Relaxed structures from a DFT study of these cases:
- bis(cyclopentadienyl)cobalt adsorbed on bare Cu(111)
- the reaction CoCp2 → C10H9Co* + H* (by C-H scission; CoCp2 = bis(cyclopentadienyl)cobalt) on bare Cu(111)
- the reaction CoCp2 → Co(C5H5)* + C5H5* (CoCp2 = bis(cyclopentadienyl)cobalt) on bare Cu(111)
- the reaction CoCp2 → CoC5H5* + C5H5* (CoCp2 = bis(cyclopentadienyl)cobalt) on bare Cu(111)

They can include metastable forms and reference structures, such as a clean host or a free molecule. Learned potentials proposed many of the starting structures, and made any amorphous part.

A slab (C10CoCu64H10, net moment 1.6 μB), relaxed in r2SCAN+rVV10 with the first 32 atoms held:
85
Lattice="10.07 0 0 -5.035 8.7209 0 0 0 27.5" pbc="T T F"
Cu 0 1.454 6
Cu 2.518 1.454 6
Cu 5.035 1.454 6
Cu 7.552 1.454 6
Cu -1.259 3.634 6
Cu 1.259 3.634 6
Cu 3.776 3.634 6
Cu 6.294 3.634 6
Cu -2.518 5.814 6
Cu 0 5.814 6
Cu 2.518 5.814 6
Cu 5.035 5.814 6
Cu -3.776 7.994 6
Cu -1.259 7.994 6
Cu 1.259 7.994 6
Cu 3.776 7.994 6
Cu 1.259 0.727 8.056
Cu 3.776 0.727 8.056
Cu 6.294 0.727 8.056
Cu 8.811 0.727 8.056
Cu 0 2.907 8.056
Cu 2.518 2.907 8.056
Cu 5.035 2.907 8.056
Cu 7.552 2.907 8.056
Cu -1.259 5.087 8.056
Cu 1.259 5.087 8.056
Cu 3.776 5.087 8.056
Cu 6.294 5.087 8.056
Cu -2.518 7.267 8.056
Cu 0 7.267 8.056
Cu 2.518 7.267 8.056
Cu 5.035 7.267 8.056
Cu 2.511 0.002 10.092
Cu 5.03 0 10.08
Cu 7.544 0.002 10.081
Cu 1.252 2.184 10.092
Cu 3.773 2.19 10.094
Cu 6.286 2.201 10.104
Cu 8.8 2.19 10.089
Cu -0.01 4.364 10.092
Cu 2.519 4.364 10.094
Cu 5.041 4.37 10.149
Cu -1.283 6.533 10.116
Cu 1.252 6.543 10.081
Cu 3.786 6.534 10.108
Cu 5.03 8.718 10.089
Cu 7.534 4.373 10.157
Cu 6.291 6.531 10.152
Cu -0.045 1.442 12.127
Cu 2.537 1.449 12.146
Cu 5.023 1.425 12.104
Cu 7.541 1.426 12.104
Cu -1.227 3.619 12.147
Cu 1.253 3.668 12.143
Cu 0.017 5.831 12.111
Cu 2.484 5.83 12.112
Cu -1.244 8.013 12.108
Cu 1.25 7.996 12.137
Cu 3.742 8.011 12.108
Cu -3.784 8.052 12.138
Cu 3.733 3.62 12.151
Cu 6.288 3.569 12.205
Cu -2.48 5.849 12.242
Cu 4.981 5.854 12.207
Co 1.211 2.162 14
C 6.558 3.849 14.345
C 5.261 4.434 14.33
C 5.401 5.85 14.342
C -2.555 4.919 14.381
C -3.263 6.145 14.381
H 4.329 3.895 14.46
H 6.768 2.815 14.582
H -1.498 4.799 14.578
H 4.61 6.546 14.589
H -2.838 7.118 14.587
H -4.811 8.625 15.501
C 0.628 0.898 15.62
H -1.203 2.169 15.575
C -0.129 2.099 15.658
H 2.835 0.546 15.796
C 2.004 1.233 15.77
C 0.777 3.187 15.828
C 2.088 2.647 15.892
H 0.521 4.232 15.909
H 2.995 3.216 16.03
